Relaxed point defects in Pr3NbO4Cl6 (P63/m)

Each is one defect in a periodic cell, named by the atoms that it adds and removes. Nearby atoms may have rearranged, and its site needn't be the most stable one. Unless it was free, the lattice is the bulk crystal's, which may come from another functional.

Nb in place of one Cl atom (Cl35Nb7O24Pr18, charge +2, atomic moments summing to 1.6 μB), loosely relaxed in r2SCAN:
84
Lattice="0 0 11.9356 12.83 0 0 6.415 11.1111 0" pbc="T T T"
Cl 7.574 0.814 1.034
Cl 12.556 2.739 1.04
Pr 9.749 3.025 1.045
O 5.669 3.783 0.991
Cl 8.325 6.188 1.02
Pr 5.48 6.835 1.047
Nb 12.829 7.361 0.997
O 10.959 7.693 1.038
O 13.983 8.86 0.972
Cl 16.977 9.455 0.953
Cl 8.996 10.048 0.988
Pr 4.576 1.149 1.052
O 13.541 5.572 1.08
Cl 2.405 1.871 2.811
O 8.215 3.408 2.847
Nb 6.361 3.733 2.837
Cl 15.961 6.874 2.939
Cl 10.32 1.019 3.003
O 5.351 2.112 3.039
Cl 10.851 4.917 3.048
O 5.814 5.564 3.017
O 12.862 7.254 3.021
Pr 9.635 8.024 3.016
Cl 6.706 8.488 3.031
Pr 14.907 9.812 2.998
Cl 11.709 10.23 3.048
Pr 13.797 4.485 3.108
Cl 12.552 2.631 4.933
Pr 9.599 3.03 4.932
O 6.283 3.735 4.893
O 14.018 8.859 4.92
Cl 8.937 10.08 4.937
Cl 7.591 0.762 5.003
Pr 4.372 1.313 4.989
Cl 8.318 6.249 5.021
Pr 5.364 6.759 4.991
Nb 12.791 7.402 4.978
O 10.921 7.724 5.028
Cl 16.96 9.462 5.005
Cl 3.259 4.143 5.051
O 13.426 5.615 5.142
O 8.302 3.398 6.818
Nb 6.432 3.734 6.784
Cl 10.279 1.097 7.006
Cl 2.244 1.555 7.014
O 5.248 2.255 7.02
Pr 13.824 4.196 6.978
Cl 10.891 4.864 6.982
O 5.787 5.511 7.013
Cl 15.979 6.967 7.011
O 12.935 7.664 6.989
Pr 9.598 8.079 6.98
Cl 6.688 8.501 6.968
Pr 14.8 9.687 6.989
Cl 11.607 10.339 6.961
O 13.47 5.624 8.811
Pr 4.35 1.177 8.918
Pr 9.451 3.079 8.907
O 6.77 3.68 8.87
Cl 3.404 4.143 8.892
Pr 5.398 6.87 8.926
Nb 12.805 7.409 8.919
O 10.933 7.743 8.95
Cl 7.538 0.756 8.95
Cl 12.517 2.669 9.025
Cl 8.321 6.273 8.962
Cl 16.953 9.449 9.043
O 14.026 8.845 9.129
Cl 8.916 10.073 9.071
Nb 6.571 3.717 10.716
Cl 10.33 1.086 10.904
O 5.226 2.251 10.866
Pr 13.535 4.576 10.912
Cl 10.73 4.937 10.902
O 5.731 5.51 10.898
Cl 11.73 10.259 10.939
O 12.799 7.111 10.962
Pr 9.676 7.992 10.973
Cl 6.732 8.451 10.963
Pr 14.893 9.969 10.984
Cl 2.395 2.101 11.232
O 8.361 3.317 11.184
Cl 15.911 6.547 11.178
Nb 4.111 4.095 11.344

Nb in place of one Cl atom (Cl35Nb7O24Pr18, charge +4), loosely relaxed in r2SCAN:
84
Lattice="0 0 11.9356 12.83 0 0 6.415 11.1111 0" pbc="T T T"
O 13.984 8.829 0.937
Cl 16.968 9.52 0.917
Cl 7.54 0.817 1.026
Cl 12.542 2.673 1.041
Cl 8.298 6.24 1.005
Nb 12.82 7.341 1.026
O 10.953 7.69 1.028
Cl 8.957 10.035 0.961
Pr 4.514 0.989 1.081
Pr 9.744 2.986 1.072
O 13.509 5.536 1.123
Pr 5.516 7.032 1.088
O 4.952 3.978 1.201
Cl 2.392 1.778 2.83
O 8.102 3.449 2.752
O 5.361 2.095 2.94
Cl 15.994 6.912 2.936
Cl 10.318 0.993 2.977
Nb 6.292 3.774 2.968
O 5.885 5.644 2.976
O 12.828 7.302 3.022
Pr 9.656 8.017 3.031
Pr 14.883 9.769 2.992
Pr 13.793 4.378 3.108
Cl 10.833 4.863 3.053
Cl 6.709 8.606 3.057
Cl 11.706 10.211 3.059
Pr 9.693 2.945 4.932
O 6.236 3.716 4.869
O 14.01 8.834 4.921
Cl 8.961 10.102 4.945
Cl 7.605 0.767 4.98
Pr 4.399 1.313 4.962
Cl 12.599 2.556 4.961
Cl 3.278 4.128 4.988
Cl 8.306 6.276 5.014
Pr 5.376 6.848 4.975
Nb 12.791 7.369 4.993
Cl 16.94 9.487 5.018
O 13.425 5.572 5.097
O 10.927 7.698 5.051
O 8.335 3.408 6.736
Nb 6.476 3.749 6.785
Cl 11.649 10.329 6.937
Cl 10.323 1.069 7.011
Cl 2.322 1.596 7.048
O 5.308 2.267 7.002
Pr 13.872 4.217 6.968
Cl 10.929 4.831 6.964
O 5.843 5.519 6.982
Cl 16.006 6.925 6.997
O 12.986 7.616 6.995
Pr 9.594 8.112 6.976
Cl 6.679 8.556 6.973
Pr 14.773 9.637 6.986
Pr 9.549 3.045 8.822
O 6.891 3.654 8.796
O 13.531 5.595 8.827
Cl 7.534 0.777 8.94
Pr 4.424 1.136 8.881
Cl 3.651 4.162 8.916
Pr 5.413 6.927 8.879
Nb 12.815 7.375 8.935
O 10.943 7.711 8.931
Cl 12.566 2.646 9.013
Cl 8.312 6.26 8.959
Cl 16.918 9.436 9.057
Cl 8.949 10.105 9.084
O 14.002 8.827 9.152
Nb 6.614 3.737 10.601
Cl 10.295 1.145 10.875
O 5.242 2.315 10.921
Pr 13.405 4.582 10.936
Cl 10.645 4.89 10.896
O 5.723 5.496 10.918
Cl 6.737 8.486 10.906
Cl 11.738 10.252 10.922
O 12.77 7.032 10.967
Pr 9.694 7.984 10.957
Pr 14.867 9.993 10.98
Cl 2.434 2.268 11.296
O 8.261 3.369 11.286
Cl 15.901 6.419 11.297
Nb 4.188 4.111 11.462

Nb in place of one Cl atom (Cl35Nb7O24Pr18, charge +6), relaxed in r2SCAN:
84
Lattice="0 0 11.9356 12.83 0 0 6.415 11.1111 0" pbc="T T T"
Cl 8.257 0.641 0.994
Nb 12.818 0.664 0.998
Pr 4.188 1.225 0.994
Pr 9.246 3.406 0.995
O 6.557 3.694 0.994
Cl 3.222 4.095 0.994
O 13.336 5.604 0.994
Cl 8.363 6.14 0.997
Pr 5.464 6.231 0.994
Nb 12.73 7.423 0.995
O 10.876 7.805 0.996
O 14.003 8.839 0.995
Cl 17.921 9.915 0.975
Cl 8.427 10.142 0.995
Cl 11.289 1.538 2.56
Cl 1.56 1.654 2.606
Cl 16.077 7.023 2.841
O 5.062 2.131 2.892
Cl 10.915 4.97 2.921
Cl 11.598 10.281 2.874
O 13.023 7.392 3.013
Pr 9.532 7.948 3.024
Cl 6.655 8.167 2.951
O 8.3 3.295 3.081
Nb 6.385 3.524 3.057
Pr 13.923 4.854 3.115
O 5.731 5.279 3.112
Pr 14.632 9.613 3.095
Cl 16.989 9.629 4.731
O 10.844 7.709 4.845
Cl 7.84 0.774 4.852
Cl 12.609 2.916 4.948
Cl 3.255 4.038 4.859
Cl 8.865 10.05 4.853
Pr 4.378 1.217 5.033
O 6.313 3.366 4.99
Cl 8.296 6.095 5.015
Pr 5.331 6.755 5.008
Pr 9.611 3.27 5.053
Nb 12.725 7.477 5.063
O 13.572 5.794 5.182
O 13.923 8.928 5.183
Cl 10.483 1.27 6.962
Cl 2.235 1.531 6.962
O 5.188 2.129 6.962
O 8.279 3.448 6.962
Nb 6.385 3.633 6.961
Pr 14.027 4.271 6.963
Cl 10.904 4.986 6.961
O 5.679 5.377 6.961
Cl 15.996 7.103 6.962
O 12.313 7.516 6.962
Pr 9.724 8 6.962
Cl 6.634 8.386 6.963
Pr 15.172 10.021 6.963
Cl 11.595 10.346 6.962
O 13.573 5.795 8.743
O 13.923 8.929 8.741
Pr 4.379 1.216 8.891
Pr 9.612 3.272 8.871
O 6.311 3.367 8.934
Cl 8.297 6.094 8.907
Pr 5.33 6.753 8.915
Nb 12.726 7.478 8.863
Cl 12.609 2.916 8.977
Cl 7.841 0.774 9.073
Cl 3.254 4.037 9.066
O 10.845 7.709 9.078
Cl 8.867 10.05 9.073
Cl 16.989 9.63 9.195
O 8.3 3.296 10.843
Pr 13.922 4.854 10.809
O 5.731 5.278 10.813
Pr 14.633 9.613 10.831
Nb 6.385 3.524 10.866
O 13.022 7.393 10.911
Pr 9.535 7.946 10.901
O 5.063 2.13 11.033
Cl 10.912 4.978 11.001
Cl 6.662 8.16 10.97
Cl 16.076 7.023 11.084
Cl 11.599 10.281 11.052
Cl 1.558 1.653 11.322
Cl 11.292 1.572 11.386

Nb in place of one Cl atom (Cl35Nb7O24Pr18, charge -2), loosely relaxed in r2SCAN:
84
Lattice="0 0 11.9356 12.83 0 0 6.415 11.1111 0" pbc="T T T"
Nb 4.734 4.333 0.761
O 11.001 7.662 0.847
O 6.798 3.638 0.872
Cl 16.933 9.685 0.928
Cl 7.516 0.726 0.962
Cl 12.612 2.664 1.008
Pr 9.265 3.184 0.97
O 13.612 5.591 0.993
Cl 8.34 6.321 1.001
Pr 5.536 7.234 0.993
Nb 12.879 7.35 0.995
Pr 4.206 1.295 1.143
O 14.028 8.861 1.146
Cl 8.88 9.832 1.102
O 5.453 5.469 2.617
Cl 10.29 1.184 2.938
Nb 6.176 3.599 2.868
Pr 14.043 4.216 2.913
Cl 10.863 4.88 2.879
O 8.178 3.378 3.036
Cl 15.89 7.044 2.987
O 12.547 7.397 2.975
Pr 9.973 7.859 2.979
Pr 14.925 9.941 3.033
Cl 11.663 10.231 3.03
Cl 2.126 1.466 3.093
O 5.232 1.972 3.248
Cl 6.663 8.369 3.249
O 13.558 5.612 4.81
Pr 9.513 3.163 4.885
O 6.206 4.096 4.92
Cl 8.401 6.146 4.923
Pr 5.346 6.411 4.898
Cl 7.599 0.826 5.016
Cl 12.542 2.797 5.026
Cl 3.238 4.078 5.023
Nb 12.863 7.363 4.966
O 13.996 8.896 4.98
Cl 16.969 9.581 4.966
Cl 8.917 9.825 4.994
Pr 4.21 1.025 5.052
O 10.986 7.641 5.123
O 5.24 2.155 6.793
Nb 6.367 3.699 6.838
Cl 10.321 1.122 6.947
O 8.25 3.42 6.926
Cl 15.984 7.004 6.887
Cl 6.627 8.311 6.91
Pr 14.936 9.911 6.93
Pr 13.824 4.601 6.952
Cl 10.839 4.954 6.965
O 12.978 7.063 6.965
Pr 9.598 7.916 6.997
Cl 11.713 10.221 7.013
Cl 2.267 1.597 7.073
O 5.715 5.479 7.097
O 14.009 8.871 8.813
Cl 12.583 2.754 8.878
Pr 9.682 3.103 8.918
O 6.129 3.445 8.852
Cl 3.252 4.22 8.904
Cl 8.968 9.936 8.858
Cl 7.593 0.78 8.994
Pr 4.473 1.529 8.98
Cl 8.279 6.145 8.99
Pr 5.295 6.81 8.963
Nb 12.851 7.36 8.958
O 10.961 7.631 8.952
O 13.536 5.612 9.125
Cl 16.906 9.485 9.052
O 8.394 3.512 10.751
Nb 6.468 3.809 10.764
Cl 6.746 8.601 10.757
Cl 10.285 1.195 10.95
Cl 2.227 1.481 10.855
O 13.034 7.688 10.945
Pr 9.657 8.039 10.906
Pr 14.656 9.689 10.948
Cl 11.581 10.442 10.91
Pr 13.982 4.175 11.005
Cl 10.974 4.977 10.98
O 5.822 5.666 10.997
Cl 15.989 6.823 11.149
O 5.003 2.559 11.156

Nb in place of one Cl atom (Cl35Nb7O24Pr18, charge +3, atomic moments summing to 0.8 μB), loosely relaxed in r2SCAN:
84
Lattice="0 0 11.9356 12.83 0 0 6.415 11.1111 0" pbc="T T T"
Cl 16.976 9.473 0.941
Cl 7.54 0.826 1.02
Cl 12.537 2.7 1.041
Pr 9.728 3.012 1.047
Cl 8.317 6.189 1.006
Nb 12.835 7.336 1.01
O 10.966 7.677 1.027
O 13.988 8.835 0.96
Cl 8.986 10.026 0.986
Pr 4.537 1.021 1.079
O 5.379 3.981 1.061
O 13.524 5.534 1.116
Pr 5.518 6.928 1.089
Cl 2.389 1.803 2.835
O 8.139 3.44 2.783
Nb 6.295 3.78 2.865
Cl 10.296 1.018 2.978
O 5.333 2.118 2.969
Cl 15.984 6.894 2.951
O 12.837 7.273 3.026
Pr 9.675 8.004 3.033
Cl 6.727 8.562 3.032
Pr 14.9 9.79 2.995
Pr 13.782 4.398 3.117
Cl 10.83 4.895 3.052
O 5.864 5.638 3.057
Cl 11.723 10.212 3.055
Cl 12.541 2.58 4.94
Pr 9.59 2.996 4.914
O 6.256 3.693 4.866
O 14.031 8.835 4.92
Cl 8.971 10.08 4.926
Cl 7.582 0.762 4.986
Pr 4.398 1.328 4.973
Cl 3.254 4.13 5.025
Cl 8.317 6.266 5.031
Pr 5.37 6.863 4.996
Nb 12.805 7.373 4.986
Cl 16.957 9.506 5.014
O 13.424 5.577 5.127
O 10.939 7.699 5.051
O 8.3 3.411 6.789
Nb 6.436 3.756 6.756
Cl 11.64 10.336 6.947
Cl 10.278 1.093 7.003
Cl 2.279 1.548 7.017
O 5.265 2.273 7.016
Pr 13.825 4.165 6.975
Cl 10.898 4.835 6.979
O 5.809 5.536 6.984
Cl 16.001 6.961 7.01
O 12.976 7.645 6.997
Pr 9.616 8.11 6.979
Cl 6.706 8.563 6.976
Pr 14.78 9.662 6.991
O 6.786 3.689 8.829
O 13.494 5.594 8.813
Cl 7.524 0.769 8.944
Pr 4.394 1.155 8.893
Pr 9.492 3.048 8.872
Cl 3.44 4.132 8.886
Pr 5.423 6.934 8.889
Nb 12.82 7.382 8.927
O 10.949 7.719 8.946
Cl 12.553 2.634 9.04
Cl 8.322 6.265 8.956
Cl 16.939 9.453 9.056
Cl 8.945 10.088 9.094
O 14.026 8.825 9.151
Nb 6.587 3.76 10.647
Cl 10.311 1.108 10.897
O 5.226 2.297 10.883
Pr 13.49 4.565 10.927
Cl 10.702 4.912 10.89
O 5.709 5.544 10.865
Cl 11.743 10.248 10.93
O 12.808 7.05 10.969
Pr 9.695 7.986 10.965
Cl 6.749 8.473 10.954
Pr 14.883 9.98 10.989
O 8.325 3.333 11.192
Cl 2.439 2.168 11.32
Nb 4.17 4.105 11.349
Cl 15.909 6.476 11.306

Nb in place of one Cl atom (Cl35Nb7O24Pr18, charge +5, atomic moments summing to 0.9 μB), relaxed in r2SCAN:
84
Lattice="0 0 11.9356 12.83 0 0 6.415 11.1111 0" pbc="T T T"
Nb 12.719 0.628 0.994
Cl 8.064 0.67 0.994
Pr 4.113 1.219 0.994
Pr 9.259 3.365 0.995
O 6.556 3.718 0.995
Cl 3.243 4.125 0.994
O 13.342 5.585 0.995
Cl 8.377 6.145 0.995
Pr 5.474 6.279 0.995
Nb 12.756 7.411 0.995
O 10.907 7.797 0.995
O 14.04 8.826 0.995
Cl 17.747 9.861 0.99
Cl 8.487 10.061 0.995
Cl 1.532 1.647 2.589
Cl 11.148 1.587 2.552
O 5.048 2.141 2.881
Cl 10.915 4.985 2.93
Cl 16.077 7.013 2.859
Cl 11.6 10.285 2.886
Nb 6.377 3.531 3.045
O 13.038 7.394 3.008
Pr 9.54 7.978 3.01
Cl 6.669 8.192 2.971
O 8.289 3.302 3.089
Pr 13.917 4.795 3.11
O 5.74 5.295 3.109
Pr 14.676 9.629 3.077
O 10.864 7.719 4.843
Cl 17.004 9.613 4.762
Cl 7.865 0.778 4.852
Cl 3.262 4.047 4.868
Cl 8.879 10.048 4.884
Pr 4.374 1.233 5.024
Cl 12.619 2.912 4.978
Pr 9.645 3.249 5.036
O 6.297 3.368 4.988
Cl 8.313 6.1 5.011
Pr 5.345 6.753 5.008
Nb 12.744 7.481 5.05
O 13.578 5.787 5.162
O 13.943 8.934 5.165
Cl 10.497 1.253 6.963
Cl 2.244 1.546 6.963
O 5.201 2.122 6.963
O 8.296 3.427 6.962
Nb 6.403 3.625 6.961
Pr 14.027 4.288 6.963
Cl 10.901 4.993 6.962
O 5.704 5.375 6.962
Cl 16.001 7.087 6.962
O 12.356 7.512 6.963
Pr 9.752 7.996 6.962
Cl 6.652 8.382 6.963
Pr 15.172 10.012 6.963
Cl 11.611 10.351 6.962
O 13.578 5.788 8.763
O 13.943 8.934 8.76
Pr 4.374 1.232 8.901
Cl 12.618 2.912 8.947
Pr 9.644 3.25 8.889
O 6.298 3.369 8.936
Cl 8.313 6.099 8.913
Pr 5.345 6.751 8.916
Nb 12.744 7.481 8.877
Cl 8.879 10.048 9.042
Cl 7.865 0.778 9.073
Cl 3.262 4.047 9.057
O 10.864 7.719 9.081
Cl 17.005 9.613 9.163
O 8.289 3.303 10.836
Pr 13.918 4.795 10.816
O 5.74 5.295 10.816
Pr 14.676 9.629 10.848
Nb 6.377 3.531 10.877
O 13.037 7.394 10.917
Pr 9.541 7.977 10.916
O 5.049 2.141 11.043
Cl 10.915 4.987 10.995
Cl 6.671 8.19 10.952
Cl 11.6 10.285 11.039
Cl 16.077 7.013 11.066
Cl 1.533 1.646 11.336
Cl 11.15 1.593 11.375

Nb in place of one Cl atom (Cl35Nb7O24Pr18, charge -1, atomic moments summing to 0.7 μB), loosely relaxed in r2SCAN:
84
Lattice="0 0 11.9356 12.83 0 0 6.415 11.1111 0" pbc="T T T"
Nb 4.718 4.318 0.725
O 11.006 7.664 0.839
O 6.767 3.621 0.91
Cl 16.937 9.689 0.926
Cl 7.523 0.718 0.956
Cl 12.614 2.666 1.017
Pr 9.281 3.178 0.988
O 13.61 5.598 0.996
Cl 8.337 6.318 0.993
Pr 5.545 7.247 0.997
Nb 12.876 7.354 0.987
Pr 4.211 1.201 1.112
Cl 8.878 9.84 1.101
O 14.031 8.849 1.151
O 5.469 5.451 2.585
Cl 10.297 1.185 2.948
Nb 6.189 3.594 2.895
Pr 14.033 4.223 2.922
Cl 10.863 4.879 2.888
Cl 15.909 7.04 2.978
O 12.537 7.393 2.973
Pr 9.967 7.849 2.98
Pr 14.944 9.948 3.032
Cl 11.665 10.229 3.03
Cl 2.151 1.471 3.078
O 8.181 3.379 3.051
O 5.25 1.973 3.199
Cl 6.658 8.377 3.243
O 13.567 5.623 4.815
Pr 9.531 3.166 4.903
O 6.226 4.108 4.921
Cl 8.397 6.156 4.923
Pr 5.345 6.428 4.895
Cl 7.596 0.827 5.012
Pr 4.22 1.028 5.042
Cl 12.559 2.795 5.027
Cl 3.255 4.078 5.012
Nb 12.858 7.369 4.956
O 13.997 8.884 4.974
Cl 16.969 9.578 4.976
Cl 8.922 9.833 4.985
O 10.989 7.639 5.123
O 5.251 2.168 6.79
Nb 6.369 3.71 6.841
O 8.241 3.424 6.938
Cl 15.982 6.999 6.891
Cl 6.622 8.318 6.906
Pr 14.935 9.918 6.932
Cl 10.318 1.127 6.952
Pr 13.822 4.597 6.952
Cl 10.838 4.951 6.975
O 12.97 7.08 6.963
Pr 9.585 7.922 6.991
Cl 11.706 10.231 7.01
Cl 2.279 1.601 7.065
O 5.709 5.482 7.096
O 14.005 8.869 8.814
Cl 12.588 2.747 8.877
Pr 9.679 3.103 8.934
O 6.126 3.455 8.866
Cl 3.247 4.216 8.922
Nb 12.841 7.369 8.946
Cl 8.959 9.943 8.863
Cl 7.591 0.785 9
Pr 4.472 1.52 8.973
Cl 8.271 6.147 8.996
Pr 5.287 6.828 8.952
O 10.964 7.632 8.955
O 13.526 5.622 9.12
Cl 16.903 9.493 9.051
O 8.376 3.502 10.783
Nb 6.46 3.815 10.769
Cl 6.736 8.607 10.762
Cl 2.231 1.501 10.877
O 13.045 7.681 10.939
Pr 9.638 8.037 10.902
Pr 14.664 9.693 10.947
Cl 11.579 10.426 10.896
Cl 10.29 1.199 10.957
Pr 13.928 4.181 10.99
Cl 10.968 4.966 10.979
O 5.814 5.654 10.991
O 5.009 2.537 11.163
Cl 15.997 6.814 11.158

Nb in place of one Pr atom (Cl36Nb7O24Pr17, charge +2), loosely relaxed in r2SCAN:
84
Lattice="0 0 11.9356 12.83 0 0 6.415 11.1111 0" pbc="T T T"
Cl 7.713 0.859 0.994
Nb 4.409 2.299 0.995
Cl 12.639 2.829 0.994
Pr 9.744 3.053 0.995
O 5.943 3.626 0.994
Cl 3.241 4.362 0.994
O 13.587 5.672 0.995
Cl 8.281 6.168 0.994
Pr 5.421 6.936 0.995
Nb 12.852 7.436 0.996
O 10.979 7.653 0.995
O 14.032 8.911 0.994
Cl 17.05 9.608 0.995
Cl 8.849 9.783 0.995
Cl 2.57 1.547 2.54
O 5.235 2.156 2.786
O 8.264 3.478 2.88
Cl 10.373 1.171 3.047
Cl 10.824 4.932 3.005
O 5.808 5.52 2.962
Cl 16.015 7.03 2.972
O 12.911 7.145 2.999
Pr 9.647 7.991 2.961
Pr 14.921 9.927 2.98
Nb 6.443 3.763 3.05
Pr 13.736 4.688 3.076
Cl 6.661 8.439 3.074
Cl 11.775 10.183 3.07
Cl 3.234 4.032 4.817
Pr 4.372 1.156 4.917
Cl 12.632 2.719 4.878
O 6.28 3.562 4.931
O 14.057 8.893 4.91
Cl 8.924 10.023 4.927
Cl 7.594 0.835 4.973
Pr 9.592 3.136 5.001
Cl 8.296 6.128 4.997
Pr 5.326 6.809 4.994
Nb 12.809 7.461 4.995
O 10.918 7.673 4.965
Cl 16.998 9.545 5.028
O 13.489 5.692 5.185
Cl 10.343 1.205 6.962
Cl 2.286 1.522 6.962
O 5.178 2.176 6.962
O 8.22 3.419 6.963
Nb 6.347 3.659 6.963
Pr 13.964 4.206 6.963
Cl 10.918 4.874 6.963
O 5.684 5.425 6.962
Cl 15.95 6.935 6.963
O 12.791 7.689 6.963
Pr 9.701 7.993 6.962
Cl 6.707 8.389 6.962
Pr 14.837 9.777 6.963
Cl 11.624 10.352 6.962
O 13.489 5.693 8.74
Pr 9.592 3.136 8.924
Cl 8.296 6.128 8.928
Pr 5.326 6.809 8.93
Nb 12.809 7.461 8.933
Cl 16.999 9.545 8.897
Cl 7.595 0.835 8.952
Pr 4.372 1.156 9.008
Cl 12.632 2.719 9.047
O 6.278 3.561 8.994
O 10.918 7.673 8.96
O 14.057 8.894 9.014
Cl 8.923 10.024 8.998
Cl 3.233 4.031 9.109
Pr 13.736 4.688 10.849
Cl 10.373 1.171 10.878
Nb 6.443 3.763 10.875
Cl 10.824 4.933 10.92
O 12.911 7.145 10.927
Cl 6.662 8.44 10.851
Pr 14.922 9.927 10.945
Cl 11.775 10.183 10.854
O 8.264 3.478 11.044
O 5.809 5.521 10.963
Cl 16.015 7.03 10.953
Pr 9.646 7.992 10.964
O 5.235 2.156 11.139
Cl 2.571 1.546 11.386

Nb in place of one Pr atom (Cl36Nb7O24Pr17, charge +3, atomic moments summing to 0.8 μB), loosely relaxed in r2SCAN:
84
Lattice="0 0 11.9356 12.83 0 0 6.415 11.1111 0" pbc="T T T"
Cl 8.543 9.769 0.738
Cl 7.693 0.885 1
Nb 4.435 2.283 0.955
Cl 12.652 2.868 1.031
Pr 9.734 3.074 1.007
O 5.921 3.677 0.981
O 13.583 5.731 0.972
Cl 8.317 6.135 1.003
Pr 5.389 6.869 1.038
Nb 12.83 7.478 1.015
O 10.94 7.738 1.047
O 14.037 8.916 0.996
Cl 17.059 9.567 1.008
Cl 3.191 4.316 1.054
Cl 2.661 1.306 2.405
O 5.235 2.162 2.763
O 8.259 3.469 2.905
Cl 10.387 1.178 3.024
Cl 10.795 4.954 3.033
O 5.802 5.517 2.986
Cl 15.987 7.011 2.995
O 12.85 7.154 3.007
Pr 9.664 7.95 3.025
Cl 6.689 8.417 3.042
Pr 14.961 9.962 2.972
Cl 11.703 10.169 3.028
Nb 6.439 3.754 3.056
Pr 13.696 4.73 3.073
Cl 3.189 3.96 4.76
O 14.05 8.916 4.843
Pr 4.374 1.155 4.911
Cl 12.646 2.719 4.854
O 6.25 3.551 4.931
Cl 8.882 10.033 4.888
Cl 7.594 0.823 4.979
Pr 9.623 3.086 5.012
Cl 8.289 6.139 5.021
Pr 5.333 6.828 4.99
Nb 12.814 7.481 5.015
O 10.92 7.679 5.047
Cl 16.992 9.541 5.027
O 13.475 5.711 5.203
O 5.694 5.425 6.949
Cl 15.971 6.899 6.938
Cl 10.373 1.173 6.974
Cl 2.291 1.507 6.976
O 5.19 2.175 6.972
O 8.23 3.403 6.962
Nb 6.359 3.652 6.958
Pr 13.954 4.183 6.96
Cl 10.934 4.837 6.979
O 13.035 7.793 6.964
Pr 9.552 8.069 6.957
Cl 6.644 8.414 6.986
Pr 14.805 9.698 6.962
Cl 11.583 10.341 6.952
O 13.512 5.698 8.758
O 10.96 7.675 8.816
Cl 7.599 0.824 8.949
Pr 9.622 3.075 8.916
Cl 8.284 6.194 8.946
Pr 5.295 6.751 8.905
Nb 12.85 7.465 8.919
Pr 4.363 1.156 8.999
O 6.282 3.613 8.996
Cl 17.039 9.481 8.962
Cl 8.928 9.993 9.049
Cl 12.667 2.709 9.066
Cl 3.276 4.085 9.074
O 14.079 8.901 9.095
Cl 10.395 1.178 10.913
Nb 6.461 3.801 10.873
Pr 13.756 4.667 10.86
Cl 10.83 4.909 10.898
O 12.73 7.203 10.926
Pr 9.864 7.89 10.889
Cl 11.719 10.231 10.932
O 8.27 3.483 11.029
O 5.84 5.581 10.957
Cl 15.978 6.991 10.974
Pr 14.968 9.965 10.972
O 5.266 2.168 11.122
Cl 6.814 8.539 11.086
Cl 2.552 1.637 11.297

Nb in place of one Pr atom (Cl36Nb7O24Pr17, charge +1, atomic moments summing to 0.9 μB), loosely relaxed in r2SCAN:
84
Lattice="0 0 11.9356 12.83 0 0 6.415 11.1111 0" pbc="T T T"
Cl 7.701 0.838 0.994
Nb 4.382 2.27 0.995
Cl 12.593 2.827 0.994
Pr 9.705 3.061 0.995
O 6.108 3.6 0.995
Cl 3.292 4.405 0.995
O 13.562 5.652 0.995
Cl 8.302 6.161 0.995
Pr 5.401 6.866 0.995
Nb 12.849 7.423 0.997
O 10.978 7.66 0.994
O 14.03 8.9 0.994
Cl 17.046 9.577 0.995
Cl 8.881 9.816 0.995
Cl 2.482 1.615 2.636
O 5.189 2.218 2.843
O 8.294 3.459 2.915
Cl 10.37 1.157 3.04
Nb 6.453 3.749 3.024
Cl 10.839 4.937 3.015
O 5.804 5.514 2.977
Cl 16.001 7.032 2.988
O 12.908 7.153 2.996
Pr 9.654 8.014 2.96
Pr 14.923 9.927 2.974
Pr 13.775 4.636 3.059
Cl 6.665 8.42 3.051
Cl 11.76 10.195 3.073
Pr 4.35 1.191 4.9
Cl 12.623 2.718 4.889
O 6.32 3.575 4.938
Cl 3.257 4.082 4.879
O 14.053 8.887 4.894
Cl 8.913 10.015 4.936
Cl 7.596 0.816 4.982
Pr 9.579 3.123 4.997
Cl 8.31 6.15 4.996
Pr 5.328 6.783 4.988
Nb 12.812 7.449 4.989
O 10.925 7.679 4.979
Cl 16.992 9.531 5.029
O 13.486 5.675 5.16
Cl 10.34 1.193 6.962
Cl 2.268 1.532 6.962
O 5.172 2.184 6.962
O 8.236 3.415 6.963
Nb 6.356 3.656 6.963
Pr 13.953 4.221 6.963
Cl 10.917 4.885 6.963
O 5.699 5.431 6.962
Cl 15.952 6.941 6.962
O 12.856 7.684 6.963
Pr 9.679 8.01 6.962
Cl 6.699 8.383 6.962
Pr 14.808 9.748 6.963
Cl 11.61 10.351 6.962
O 13.486 5.676 8.764
Cl 7.596 0.816 8.943
Pr 9.58 3.123 8.928
Cl 8.31 6.15 8.928
Pr 5.328 6.783 8.936
Nb 12.812 7.448 8.941
O 10.925 7.679 8.946
Cl 16.992 9.532 8.896
Pr 4.351 1.191 9.025
Cl 12.623 2.718 9.035
O 6.318 3.575 8.987
Cl 3.256 4.082 9.046
O 14.053 8.886 9.031
Cl 8.913 10.015 8.989
Cl 10.37 1.157 10.884
Nb 6.453 3.749 10.901
Pr 13.774 4.637 10.866
Cl 10.839 4.938 10.91
O 5.804 5.514 10.948
Cl 16.001 7.032 10.937
O 12.908 7.152 10.93
Cl 6.665 8.42 10.874
Cl 11.761 10.195 10.851
O 8.294 3.459 11.009
Pr 9.654 8.014 10.964
Pr 14.923 9.927 10.951
O 5.189 2.218 11.083
Cl 2.482 1.614 11.29
